Relaxed point defects in TiGeRu2 (Fm-3m)

Each is one defect in a periodic cell, named by the atoms that it adds and removes. Nearby atoms may have rearranged, and its site needn't be the most stable one. Unless it was free, the lattice is the bulk crystal's, which may come from another functional.

One interstitial Ti atom (Ge13Ru26Ti14, charge +1, atomic moments summing to 1 μB), loosely relaxed in r2SCAN:
53
Lattice="9.0587 -3.0196 0 0 -9.0587 -3.0196 -3.0196 0 -9.0587" pbc="T T T"
Ru 4.532 -10.52 -10.59
Ru -1.543 -7.531 -10.564
Ru 1.47 -7.575 -10.527
Ru 4.599 -7.624 -10.474
Ge 2.989 -3.021 -9.156
Ge -0.018 -6.047 -9.079
Ge 6.013 -6.007 -9.07
Ti -0.056 -3.038 -9.07
Ti 6.053 -9.088 -9.023
Ti -0.041 -9.032 -9.046
Ge 2.997 -8.994 -9.021
Ti 2.983 -6.011 -8.991
Ru 1.345 -1.412 -7.665
Ru 4.503 -10.525 -7.557
Ru -1.519 -4.54 -7.569
Ru 4.448 -4.469 -7.566
Ru -1.54 -1.482 -7.575
Ru -1.508 -7.52 -7.524
Ru 1.472 -7.531 -7.534
Ru 4.512 -7.521 -7.544
Ru 1.447 -4.513 -7.549
Ti 2.738 -2.672 -6.433
Ti 6.048 -6.061 -6.221
Ge -0.012 -9.036 -6.026
Ti 3 -9.046 -6.047
Ge 5.99 -9.048 -6.028
Ge 2.967 -6.141 -6.041
Ti -0.055 -6.004 -6.019
Ge -0.075 -3.012 -6.015
Ge 6.104 -3.004 -6.033
Ti 3.822 -3.9 -4.986
Ru 4.495 -10.574 -4.526
Ru 7.511 -10.545 -4.532
Ru 4.462 -7.654 -4.508
Ru 1.446 -7.528 -4.523
Ru 7.453 -7.499 -4.506
Ru 1.44 -4.515 -4.528
Ru 7.686 -4.473 -4.513
Ru 1.53 -1.498 -4.542
Ru 5.221 -5.116 -4.234
Ge 2.924 -8.987 -3.067
Ti 3.01 -6.01 -3.055
Ti 6.009 -2.977 -3.053
Ti 9.005 -12.048 -3.018
Ti 6.008 -9.073 -3.03
Ge -0.016 -6.012 -3.041
Ti -0.005 -3.004 -3.034
Ge 2.921 -2.944 -2.836
Ge 6.196 -6.277 -2.615
Ru 1.487 -4.538 -1.494
Ru 4.512 -4.549 -1.482
Ru 7.558 -4.509 -1.494
Ru 1.456 -1.479 -1.502

One interstitial Ti atom (Ge13Ru26Ti14, charge -1, atomic moments summing to 1 μB), loosely relaxed in r2SCAN:
53
Lattice="9.0587 -3.0196 0 0 -9.0587 -3.0196 -3.0196 0 -9.0587" pbc="T T T"
Ti 5.995 -12.056 -12.067
Ru 4.542 -10.532 -10.568
Ru -1.533 -7.564 -10.559
Ru 1.547 -7.533 -10.562
Ru 4.549 -7.525 -10.564
Ti 0.038 -9.061 -9.064
Ti 6.041 -9.04 -9.064
Ge 0 -6.027 -9.12
Ti 3.015 -6.009 -9.082
Ge 6.039 -6.031 -9.068
Ge 3.025 -3.038 -9.085
Ge 3.048 -9.046 -9.042
Ti 0.005 -3.014 -8.991
Ru -1.552 -7.591 -7.613
Ru 1.511 -7.537 -7.59
Ru 4.532 -7.524 -7.556
Ru -1.516 -4.561 -7.59
Ru 1.479 -4.53 -7.643
Ru 4.539 -4.532 -7.599
Ru 4.537 -10.576 -7.546
Ru -1.489 -1.502 -7.542
Ru 1.517 -1.464 -7.547
Ti -0.146 -6.216 -6.216
Ti 3.008 -2.958 -6.207
Ge 0.003 -9.076 -6.057
Ge 6.022 -9.055 -6.05
Ti 6.111 -6.096 -6.104
Ge 6.055 -3.026 -6.08
Ti 3.024 -8.937 -6.033
Ge 3.034 -5.999 -6.028
Ge 0.018 -2.961 -6.046
Ru 1.023 -4.876 -4.847
Ru 4.855 -4.634 -4.665
Ru 7.529 -10.583 -4.542
Ru 1.467 -7.614 -4.543
Ru 4.527 -7.549 -4.541
Ru 7.449 -7.53 -4.529
Ru 7.685 -4.523 -4.533
Ru 1.595 -1.462 -4.49
Ru 4.639 -10.45 -4.393
Ti 2.779 -4.079 -4.1
Ti 0.056 -3.043 -3.059
Ti 6.055 -3.043 -3.053
Ge 3.014 -9.024 -2.997
Ti 6.091 -8.99 -2.994
Ti 3.005 -6.191 -2.986
Ge -0.02 -6.048 -2.967
Ge 6.088 -6.029 -3.016
Ge 3.091 -2.511 -2.589
Ru 4.514 -4.499 -1.575
Ru 1.54 -4.485 -1.488
Ru 7.552 -4.525 -1.524
Ru 1.42 -1.431 -1.415

One interstitial Ti atom (Ge13Ru26Ti14, charge -3, atomic moments summing to 1 μB), loosely relaxed in r2SCAN:
53
Lattice="9.0587 -3.0196 0 0 -9.0587 -3.0196 -3.0196 0 -9.0587" pbc="T T T"
Ti 5.952 -12.037 -12.05
Ru 4.524 -10.511 -10.566
Ru -1.542 -7.553 -10.567
Ru 1.529 -7.561 -10.559
Ru 4.519 -7.529 -10.578
Ti 0.013 -9.071 -9.056
Ti 6.017 -9.051 -9.077
Ge 0.012 -6.057 -9.104
Ti 2.985 -6.008 -9.064
Ge 5.999 -6.028 -9.113
Ge 3.01 -3.043 -9.083
Ge 3.015 -9.046 -9.034
Ti -0.002 -2.991 -8.99
Ru -1.48 -4.591 -7.651
Ru -1.533 -7.561 -7.593
Ru 1.483 -7.548 -7.55
Ru 4.518 -7.516 -7.587
Ru 1.485 -4.537 -7.554
Ru 4.523 -4.521 -7.648
Ru 4.502 -10.491 -7.524
Ru -1.493 -1.492 -7.547
Ru 1.497 -1.469 -7.546
Ti 6.183 -6.209 -6.255
Ti 3.017 -2.956 -6.191
Ge -0.035 -9.054 -6.054
Ge 6.024 -9.087 -6.065
Ti -0.066 -6.108 -6.092
Ti 3.004 -8.951 -6.016
Ge 2.999 -5.994 -5.999
Ge -0.003 -2.993 -6.045
Ge 6.021 -2.976 -6.038
Ru 5.057 -4.887 -4.884
Ru 4.51 -7.628 -4.55
Ru 7.458 -7.557 -4.566
Ru 1.217 -4.633 -4.638
Ru 7.546 -10.581 -4.546
Ru 1.456 -7.539 -4.525
Ru 7.701 -4.513 -4.537
Ru 1.572 -1.531 -4.506
Ru 4.674 -10.52 -4.442
Ti 3.331 -4.042 -4.09
Ti -0.016 -3.03 -3.053
Ti 5.997 -3.043 -3.072
Ge 3.009 -9.056 -3.042
Ti 6.068 -9.016 -3.02
Ti 3.031 -6.167 -2.983
Ge -0.034 -6.025 -3.016
Ge 6.037 -6.029 -2.98
Ge 2.92 -2.512 -2.536
Ru 1.519 -4.504 -1.536
Ru 4.457 -4.48 -1.478
Ru 7.469 -4.527 -1.543
Ru 1.3 -1.37 -1.395

One interstitial Ge atom (Ge14Ru26Ti13, charge +2), loosely relaxed in r2SCAN:
53
Lattice="9.0587 -3.0196 0 0 -9.0587 -3.0196 -3.0196 0 -9.0587" pbc="T T T"
Ru -1.558 -7.643 -10.679
Ru 1.561 -7.643 -10.679
Ru 4.5 -10.59 -10.585
Ru 4.526 -7.555 -10.621
Ti 0 -9.074 -9.073
Ge 2.963 -9.084 -9.067
Ti 5.699 -9.073 -9.067
Ge 1.048 -6.051 -9.054
Ge -1.048 -6.031 -9.073
Ti 3.359 -6.029 -9.062
Ge 6.097 -6.018 -9.062
Ti 0.004 -3.009 -9.057
Ge 3.033 -3.017 -9.074
Ru 1.502 -1.518 -7.565
Ru 4.495 -10.576 -7.533
Ru -1.545 -7.634 -7.461
Ru 1.564 -7.648 -7.452
Ru 4.536 -7.546 -7.507
Ru 4.561 -4.512 -7.544
Ru -1.498 -1.506 -7.545
Ru -1.556 -4.44 -7.449
Ru 1.562 -4.44 -7.45
Ge 0.02 -9.077 -6.032
Ti 3.04 -9.082 -5.995
Ge 6.032 -9.067 -6.013
Ti 0.011 -6.041 -6.018
Ge 3.035 -6.03 -6.01
Ti 6.028 -6.013 -6.003
Ge 0.001 -2.988 -6.024
Ti 3.03 -3.002 -6.018
Ge 6.028 -3.026 -6.036
Ru 4.538 -10.583 -4.527
Ru 7.559 -10.584 -4.543
Ru 4.526 -7.551 -4.537
Ru 7.556 -7.551 -4.534
Ru 1.517 -7.548 -4.527
Ru 1.506 -4.535 -4.542
Ru 4.522 -4.518 -4.528
Ru 7.543 -4.519 -4.544
Ru 1.5 -1.508 -4.531
Ti 6.057 -9.089 -3.069
Ge -0.014 -6.053 -3.06
Ge 6.049 -6.034 -3.059
Ti -0.02 -3 -3.075
Ge 3.023 -9.094 -3.044
Ti 3.014 -6.043 -3.05
Ge 3.001 -3.006 -3.039
Ti 6.04 -3.021 -3.026
Ru 1.458 -4.435 -1.618
Ru 4.567 -4.449 -1.608
Ru 7.586 -4.525 -1.536
Ru 1.522 -1.515 -1.519
Ti -0.007 -0.02 -0.032

One interstitial Ge atom (Ge14Ru26Ti13, charge +4), loosely relaxed in r2SCAN:
53
Lattice="9.0587 -3.0196 0 0 -9.0587 -3.0196 -3.0196 0 -9.0587" pbc="T T T"
Ru -1.622 -7.707 -10.723
Ru 4.503 -10.58 -10.598
Ru 1.512 -7.561 -10.6
Ru 4.514 -7.56 -10.626
Ge -1.041 -6.148 -9.219
Ti -0.006 -9.079 -9.071
Ge 2.95 -9.084 -9.078
Ti 3.383 -6.044 -9.084
Ti 0.01 -3.005 -9.06
Ge 3.043 -2.999 -9.078
Ti 5.68 -9.059 -9.045
Ge 6.111 -6.019 -9.049
Ge 1.049 -5.933 -8.911
Ru -1.502 -1.528 -7.559
Ru 1.505 -1.497 -7.551
Ru 4.511 -10.561 -7.518
Ru -1.557 -7.614 -7.485
Ru 1.599 -7.639 -7.466
Ru 4.547 -7.543 -7.502
Ru -1.509 -4.521 -7.529
Ru 4.559 -4.521 -7.531
Ru 1.625 -4.374 -7.405
Ge 0.014 -9.068 -6.044
Ti 3.036 -9.095 -5.983
Ge 6.049 -9.061 -6.008
Ti 0.024 -6.045 -6.021
Ge 3.048 -6.024 -5.985
Ti 6.052 -6.032 -6.023
Ge -0.005 -2.991 -6.023
Ti 3.062 -2.97 -5.982
Ge 6.02 -3.043 -6.032
Ru 7.547 -10.576 -4.556
Ru 7.546 -4.522 -4.552
Ru 4.535 -10.581 -4.517
Ru 1.51 -7.553 -4.534
Ru 4.529 -7.551 -4.528
Ru 7.552 -7.55 -4.541
Ru 1.513 -4.529 -4.535
Ru 4.534 -4.526 -4.516
Ru 1.507 -1.499 -4.525
Ge -0.027 -6.058 -3.085
Ge 6.032 -6.04 -3.062
Ti -0.015 -2.989 -3.086
Ge 3.027 -9.093 -3.045
Ti 6.028 -9.071 -3.046
Ti 3 -6.038 -3.048
Ge 3.007 -3.015 -3.026
Ti 6.041 -3.021 -3.026
Ru 4.58 -4.467 -1.586
Ru 7.57 -4.541 -1.551
Ru 1.422 -4.446 -1.603
Ru 1.515 -1.526 -1.525
Ti 9.021 -3.071 -0.07

One interstitial Ge atom (Ge14Ru26Ti13, charge -2), loosely relaxed in r2SCAN:
53
Lattice="9.0587 -3.0196 0 0 -9.0587 -3.0196 -3.0196 0 -9.0587" pbc="T T T"
Ru 1.576 -7.666 -10.917
Ru 4.507 -10.602 -10.6
Ru -1.52 -7.557 -10.597
Ru 4.528 -7.551 -10.587
Ti 5.743 -9.079 -9.083
Ti 0.051 -8.999 -9.083
Ge 2.911 -8.982 -9.072
Ge 1.008 -6.401 -9.121
Ge 6.15 -6.12 -9.054
Ge 2.997 -3.068 -9.076
Ti 3.315 -6.024 -9.047
Ge -1.008 -5.68 -9.008
Ti -0.044 -3.086 -9.045
Ti -3.002 -0.018 -9.042
Ru 1.505 -1.54 -7.577
Ru 4.497 -10.574 -7.545
Ru -1.517 -7.572 -7.485
Ru 4.532 -7.551 -7.541
Ru 1.525 -4.527 -7.532
Ru 4.554 -4.501 -7.529
Ru -1.5 -1.484 -7.533
Ru 1.528 -7.61 -7.248
Ru -1.571 -4.416 -7.212
Ti 3.004 -3.004 -6.067
Ge 0.007 -9.082 -6.006
Ti 3.034 -9.089 -5.985
Ge 6.03 -9.086 -6.009
Ti -0.014 -6.036 -5.953
Ge 3.038 -6.036 -6.022
Ti 6.006 -5.967 -5.972
Ge 0.024 -2.967 -6.018
Ge 6.066 -2.977 -6.036
Ru 4.535 -7.572 -4.637
Ru 1.507 -4.52 -4.638
Ru 4.534 -10.62 -4.536
Ru 7.563 -10.615 -4.536
Ru 4.517 -4.486 -4.536
Ru 7.548 -4.483 -4.533
Ru 1.51 -1.489 -4.545
Ru 1.516 -7.562 -4.431
Ru 7.546 -7.529 -4.433
Ge 3.002 -9.115 -3.052
Ti 6.076 -9.135 -3.098
Ti 3.037 -6.045 -3.116
Ge 6.05 -6.015 -3.064
Ti -0.013 -2.994 -3.082
Ge 3.015 -2.999 -3.065
Ge -0.016 -6.046 -3.047
Ti 6.041 -3.021 -3.027
Ru 1.494 -4.471 -1.821
Ru 4.541 -4.51 -1.586
Ru 7.584 -4.528 -1.525
Ru 1.512 -1.535 -1.504

One interstitial Ge atom (Ge14Ru26Ti13, charge -4), loosely relaxed in r2SCAN:
53
Lattice="9.0587 -3.0196 0 0 -9.0587 -3.0196 -3.0196 0 -9.0587" pbc="T T T"
Ti 5.851 -11.932 -11.952
Ru 1.523 -7.58 -10.623
Ru 4.499 -7.557 -10.61
Ru -1.504 -7.547 -10.573
Ru 4.468 -10.495 -10.548
Ti 0.019 -9.083 -9.086
Ti 6.039 -9.073 -9.092
Ge 2.992 -9.046 -9.073
Ge 0.025 -6.08 -9.114
Ge 6.025 -6.084 -9.107
Ti 2.999 -6.041 -9.103
Ge 2.982 -3.035 -9.101
Ti -0.048 -2.973 -9.029
Ru 4.506 -4.589 -7.699
Ru 4.521 -10.514 -7.587
Ru -1.481 -7.567 -7.574
Ru 4.522 -7.579 -7.613
Ru 1.494 -7.544 -7.564
Ru -1.453 -4.628 -7.638
Ru 1.518 -4.541 -7.567
Ru 1.5 -1.527 -7.602
Ru -1.488 -1.481 -7.464
Ti 6.222 -6.209 -6.231
Ge 0.02 -9.072 -6.072
Ge 6.037 -9.115 -6.096
Ge 2.974 -6.051 -6.075
Ti 3.064 -3.095 -6.137
Ge 0.035 -3.032 -6.064
Ge 6.053 -3 -6.059
Ti 2.979 -9.019 -6.037
Ti 0.016 -6.038 -6.03
Ru 4.879 -4.939 -4.992
Ru 1.571 -1.535 -4.658
Ru 4.588 -10.662 -4.632
Ru 7.547 -10.557 -4.567
Ru 4.528 -7.689 -4.598
Ru 7.547 -7.586 -4.56
Ru 1.511 -7.435 -4.53
Ru 1.449 -4.464 -4.494
Ru 7.665 -4.547 -4.541
Ge 3.691 -3.628 -3.638
Ti 6.022 -9.084 -3.094
Ti 3.062 -6.108 -3.093
Ge 6.017 -6.051 -3.054
Ti 6.123 -3.08 -3.101
Ge 3.062 -9.075 -3.05
Ge -0.001 -6.01 -3.032
Ti -0.091 -2.987 -3.004
Ge 2.333 -2.428 -2.461
Ru 7.427 -4.536 -1.564
Ru 1.519 -4.614 -1.541
Ru 4.465 -4.532 -1.452
Ru 1.15 -1.12 -1.108

One interstitial Ge atom (Ge14Ru26Ti13, charge +3, atomic moments summing to 0.9 μB), loosely relaxed in r2SCAN:
53
Lattice="9.0587 -3.0196 0 0 -9.0587 -3.0196 -3.0196 0 -9.0587" pbc="T T T"
Ru -1.577 -7.643 -10.675
Ru 1.564 -7.627 -10.662
Ru 4.504 -10.587 -10.59
Ru 4.526 -7.555 -10.625
Ti -0.001 -9.076 -9.075
Ge 2.955 -9.091 -9.069
Ti 5.677 -9.069 -9.062
Ge -1.059 -6.043 -9.091
Ti 3.38 -6.033 -9.066
Ge 6.104 -6.011 -9.059
Ti 0.005 -3.008 -9.055
Ge 3.036 -3.012 -9.074
Ge 1.059 -6.039 -9.036
Ru 1.503 -1.516 -7.564
Ru 4.498 -10.574 -7.529
Ru -1.556 -7.622 -7.472
Ru 1.577 -7.64 -7.46
Ru 4.535 -7.546 -7.503
Ru -1.559 -4.455 -7.467
Ru 4.558 -4.515 -7.539
Ru 1.581 -4.439 -7.453
Ru -1.499 -1.507 -7.547
Ge 0.018 -9.072 -6.037
Ti 3.038 -9.088 -5.989
Ge 6.032 -9.066 -6.006
Ti 0.014 -6.041 -6.022
Ge 3.037 -6.028 -6
Ti 6.03 -6.015 -6.002
Ge 0.003 -2.991 -6.028
Ti 3.035 -2.997 -6.011
Ge 6.026 -3.031 -6.036
Ru 4.536 -10.586 -4.523
Ru 7.557 -10.583 -4.548
Ru 4.525 -7.552 -4.531
Ru 1.514 -7.549 -4.528
Ru 7.557 -7.55 -4.539
Ru 1.509 -4.534 -4.542
Ru 4.524 -4.52 -4.523
Ru 7.546 -4.517 -4.547
Ru 1.503 -1.506 -4.531
Ti 6.055 -9.087 -3.069
Ge -0.016 -6.054 -3.069
Ge 6.049 -6.035 -3.066
Ti -0.017 -2.994 -3.08
Ge 3.022 -9.091 -3.041
Ti 3.012 -6.043 -3.047
Ge 3.003 -3.011 -3.033
Ti 6.04 -3.021 -3.026
Ru 4.579 -4.461 -1.597
Ru 1.444 -4.443 -1.609
Ru 7.583 -4.528 -1.541
Ru 1.518 -1.518 -1.519
Ti -0.011 -0.024 -0.04

One interstitial Ge atom (Ge14Ru26Ti13, charge +1, atomic moments summing to 1 μB), loosely relaxed in r2SCAN:
53
Lattice="9.0587 -3.0196 0 0 -9.0587 -3.0196 -3.0196 0 -9.0587" pbc="T T T"
Ru 1.573 -7.669 -10.738
Ru 4.503 -10.596 -10.588
Ru -1.541 -7.609 -10.649
Ru 4.525 -7.556 -10.611
Ti 0.016 -9.055 -9.074
Ge 2.957 -9.071 -9.068
Ti 5.703 -9.077 -9.075
Ge 1.04 -6.141 -9.091
Ti 3.356 -6.023 -9.054
Ge 6.113 -6.046 -9.061
Ti -0.026 -3.037 -9.055
Ge 3.021 -3.029 -9.074
Ge -1.051 -5.92 -9.039
Ru 1.5 -1.531 -7.567
Ru 4.495 -10.577 -7.538
Ru -1.535 -7.62 -7.472
Ru 4.535 -7.545 -7.511
Ru 1.547 -4.467 -7.482
Ru 4.56 -4.507 -7.543
Ru -1.498 -1.491 -7.543
Ru 1.562 -7.648 -7.409
Ru -1.569 -4.418 -7.36
Ge 0.019 -9.078 -6.025
Ti 3.041 -9.085 -5.99
Ge 6.031 -9.072 -6.01
Ti 0.002 -6.04 -6.01
Ge 3.032 -6.032 -6.015
Ti 6.016 -6.001 -5.984
Ge 0.008 -2.983 -6.022
Ti 3.019 -3.009 -6.035
Ge 6.041 -3.012 -6.037
Ru 4.529 -7.556 -4.556
Ru 1.504 -4.535 -4.574
Ru 4.537 -10.595 -4.529
Ru 7.563 -10.594 -4.541
Ru 1.521 -7.55 -4.507
Ru 7.551 -7.55 -4.499
Ru 4.52 -4.508 -4.53
Ru 7.543 -4.508 -4.541
Ru 1.502 -1.507 -4.535
Ti 6.066 -9.102 -3.08
Ge -0.008 -6.051 -3.058
Ti 3.021 -6.045 -3.06
Ge 6.05 -6.03 -3.057
Ti -0.02 -2.997 -3.081
Ge 3.003 -3.004 -3.051
Ge 3.015 -9.1 -3.045
Ti 6.043 -3.02 -3.027
Ru 1.463 -4.438 -1.69
Ru 4.562 -4.459 -1.604
Ru 7.588 -4.525 -1.529
Ru 1.52 -1.515 -1.516
Ti 0.006 -0.014 -0.015

One interstitial Ge atom (Ge14Ru26Ti13, charge -1, atomic moments summing to 1 μB), loosely relaxed in r2SCAN:
53
Lattice="9.0587 -3.0196 0 0 -9.0587 -3.0196 -3.0196 0 -9.0587" pbc="T T T"
Ru 1.585 -7.678 -10.866
Ru 4.507 -10.602 -10.595
Ru -1.521 -7.563 -10.607
Ru 4.526 -7.555 -10.596
Ti 5.728 -9.078 -9.081
Ti 0.043 -9.014 -9.077
Ge 2.933 -9.016 -9.07
Ge 1.012 -6.324 -9.128
Ge 6.139 -6.1 -9.057
Ti -0.048 -3.079 -9.051
Ge 3.002 -3.057 -9.076
Ti 3.329 -6.021 -9.048
Ge -1.028 -5.731 -9
Ti -2.999 -0.014 -9.049
Ru 1.502 -1.541 -7.573
Ru 4.496 -10.576 -7.545
Ru -1.523 -7.584 -7.482
Ru 4.531 -7.546 -7.528
Ru 1.528 -4.514 -7.523
Ru 4.556 -4.501 -7.536
Ru -1.499 -1.483 -7.536
Ru 1.541 -7.628 -7.305
Ru -1.584 -4.407 -7.235
Ti 3.005 -3.009 -6.06
Ge 0.011 -9.081 -6.011
Ti 3.037 -9.09 -5.984
Ge 6.027 -9.084 -6.006
Ti -0.01 -6.036 -5.979
Ge 3.032 -6.036 -6.021
Ti 6 -5.972 -5.967
Ge 0.02 -2.971 -6.021
Ge 6.061 -2.986 -6.036
Ru 4.533 -7.569 -4.609
Ru 1.505 -4.529 -4.624
Ru 4.535 -10.616 -4.534
Ru 7.566 -10.61 -4.539
Ru 1.52 -7.556 -4.456
Ru 4.516 -4.491 -4.532
Ru 7.545 -4.487 -4.537
Ru 1.508 -1.495 -4.54
Ru 7.548 -7.536 -4.448
Ti 6.079 -9.13 -3.098
Ge -0.01 -6.047 -3.051
Ti 3.033 -6.047 -3.094
Ge 6.054 -6.019 -3.061
Ti -0.016 -2.994 -3.084
Ge 3.012 -3 -3.065
Ge 3.004 -9.113 -3.047
Ti 6.043 -3.02 -3.027
Ru 1.486 -4.459 -1.79
Ru 4.55 -4.495 -1.594
Ru 7.588 -4.527 -1.523
Ru 1.515 -1.529 -1.51

One interstitial Ge atom (Ge14Ru26Ti13, charge -3, atomic moments summing to 1 μB), loosely relaxed in r2SCAN:
53
Lattice="9.0587 -3.0196 0 0 -9.0587 -3.0196 -3.0196 0 -9.0587" pbc="T T T"
Ti 5.857 -11.931 -11.962
Ru 4.468 -10.501 -10.553
Ru 1.517 -7.568 -10.621
Ru 4.499 -7.558 -10.611
Ru -1.504 -7.544 -10.574
Ti 0.019 -9.085 -9.092
Ti 6.038 -9.073 -9.092
Ge 2.996 -9.048 -9.08
Ge 0.021 -6.077 -9.106
Ge 6.011 -6.085 -9.096
Ti 2.999 -6.038 -9.096
Ge 2.979 -3.036 -9.107
Ti -0.043 -2.984 -9.026
Ru 4.502 -4.572 -7.696
Ru 4.523 -10.534 -7.593
Ru -1.481 -7.566 -7.572
Ru 1.501 -7.556 -7.565
Ru 4.521 -7.58 -7.613
Ru -1.451 -4.624 -7.633
Ru 1.514 -4.542 -7.558
Ru 1.503 -1.525 -7.609
Ru -1.485 -1.494 -7.468
Ti 6.218 -6.21 -6.223
Ge 0.023 -9.076 -6.069
Ge 6.035 -9.117 -6.094
Ge 2.973 -6.054 -6.078
Ti 3.059 -3.084 -6.138
Ge 0.039 -3.03 -6.058
Ge 6.067 -2.997 -6.071
Ti 2.985 -9.018 -6.042
Ti 0.014 -6.041 -6.035
Ru 4.878 -4.925 -5.008
Ru 1.574 -1.531 -4.652
Ru 4.566 -10.659 -4.634
Ru 7.542 -10.557 -4.563
Ru 4.526 -7.68 -4.596
Ru 7.552 -7.586 -4.563
Ru 1.511 -7.444 -4.531
Ru 1.469 -4.467 -4.49
Ru 7.661 -4.547 -4.542
Ge 3.71 -3.64 -3.629
Ti 6.023 -9.082 -3.09
Ti 3.054 -6.108 -3.086
Ge 6.013 -6.048 -3.058
Ti 6.133 -3.076 -3.093
Ge 3.064 -9.071 -3.046
Ge 0.001 -6.008 -3.032
Ti -0.1 -2.993 -3.012
Ge 2.32 -2.423 -2.474
Ru 7.432 -4.538 -1.565
Ru 1.514 -4.592 -1.534
Ru 4.461 -4.535 -1.455
Ru 1.156 -1.135 -1.097

One interstitial Ge atom (Ge14Ru26Ti13, charge -5, atomic moments summing to 0.9 μB), loosely relaxed in r2SCAN:
53
Lattice="9.0587 -3.0196 0 0 -9.0587 -3.0196 -3.0196 0 -9.0587" pbc="T T T"
Ti 5.85 -11.926 -11.945
Ru -1.505 -7.552 -10.575
Ru 1.519 -7.583 -10.624
Ru 4.497 -7.556 -10.608
Ru 4.47 -10.491 -10.539
Ti 0.024 -9.087 -9.088
Ti 6.038 -9.073 -9.091
Ge 2.992 -9.042 -9.068
Ge 0.025 -6.083 -9.117
Ge 6.03 -6.088 -9.115
Ti 2.993 -6.037 -9.101
Ge 2.978 -3.036 -9.099
Ti -0.061 -2.968 -9.037
Ru 4.5 -4.584 -7.705
Ru 4.508 -10.502 -7.571
Ru -1.479 -7.568 -7.576
Ru 4.523 -7.572 -7.611
Ru 1.497 -7.541 -7.562
Ru -1.454 -4.633 -7.645
Ru 1.512 -4.539 -7.56
Ru 1.505 -1.527 -7.606
Ru -1.483 -1.483 -7.461
Ti 6.225 -6.216 -6.241
Ge 0.024 -9.072 -6.076
Ge 6.036 -9.114 -6.09
Ge 2.985 -6.039 -6.065
Ti 3.08 -3.099 -6.129
Ge 0.04 -3.029 -6.065
Ge 6.047 -2.996 -6.051
Ti 2.964 -9.023 -6.026
Ti 0.013 -6.036 -6.029
Ru 4.922 -4.943 -5
Ru 1.58 -1.54 -4.663
Ru 4.592 -10.663 -4.626
Ru 7.545 -10.56 -4.567
Ru 4.526 -7.701 -4.591
Ru 7.548 -7.583 -4.558
Ru 1.511 -7.425 -4.535
Ru 1.442 -4.462 -4.498
Ru 7.683 -4.546 -4.539
Ge 3.693 -3.646 -3.649
Ge 3.049 -9.087 -3.06
Ti 6.024 -9.087 -3.094
Ti 3.075 -6.1 -3.105
Ge 6.011 -6.051 -3.05
Ti 6.12 -3.085 -3.112
Ge 0 -6.01 -3.035
Ti -0.088 -2.98 -2.993
Ge 2.339 -2.418 -2.456
Ru 1.529 -4.624 -1.556
Ru 7.411 -4.538 -1.568
Ru 4.455 -4.526 -1.444
Ru 1.112 -1.12 -1.107

Ru in place of one Ti atom (Ge13Ru27Ti12, charge -4), loosely relaxed in r2SCAN:
52
Lattice="9.0587 -3.0196 0 0 -9.0587 -3.0196 -3.0196 0 -9.0587" pbc="T T T"
Ru 4.519 -10.588 -10.58
Ru -1.453 -7.569 -10.594
Ru 1.52 -7.556 -10.566
Ru 4.528 -7.53 -10.553
Ge 3.039 -9.061 -9.061
Ti 6.047 -9.08 -9.086
Ge -0.034 -6.052 -9.059
Ge 6.041 -5.876 -9.062
Ru 6.038 -3.29 -9.074
Ti 0.041 -3.031 -9.059
Ti 0.022 -9.049 -9.034
Ti 2.955 -6.056 -9.045
Ge 2.965 -3.004 -9.049
Ru 4.538 -10.568 -7.576
Ru 4.545 -7.528 -7.576
Ru -1.54 -4.518 -7.571
Ru 4.307 -4.525 -7.553
Ru -1.281 -1.484 -7.556
Ru -1.513 -7.565 -7.548
Ru 1.489 -7.568 -7.526
Ru 1.421 -4.555 -7.511
Ru 1.583 -1.51 -7.533
Ge 6.04 -3.076 -6.173
Ti 3.078 -9.046 -6.062
Ti 6.055 -5.951 -6.129
Ge 6.073 -9.036 -6.04
Ti -0.036 -6.083 -6.013
Ge 2.988 -6.055 -6.022
Ge -0.003 -3.025 -6.016
Ti 2.982 -3.018 -6.02
Ge 0.004 -9.125 -5.894
Ru 4.609 -10.551 -4.546
Ru 7.523 -10.603 -4.519
Ru 1.567 -7.569 -4.516
Ru 4.551 -7.522 -4.547
Ru 7.562 -7.52 -4.517
Ru 1.488 -4.527 -4.51
Ru 4.526 -4.521 -4.544
Ru 7.541 -4.5 -4.538
Ru 1.497 -1.491 -4.501
Ti 6.018 -3.017 -3.05
Ti 6.078 -9.05 -3.02
Ge 3.107 -9.025 -3.034
Ge -0.005 -6.072 -3.019
Ti 2.999 -6.032 -3.024
Ge 6.027 -6.041 -3.041
Ge 3.021 -3.023 -3.029
Ti -0.013 -2.929 -2.931
Ru 4.445 -4.554 -1.529
Ru 1.471 -4.504 -1.494
Ru 7.314 -4.518 -1.503
Ru 1.757 -1.487 -1.5
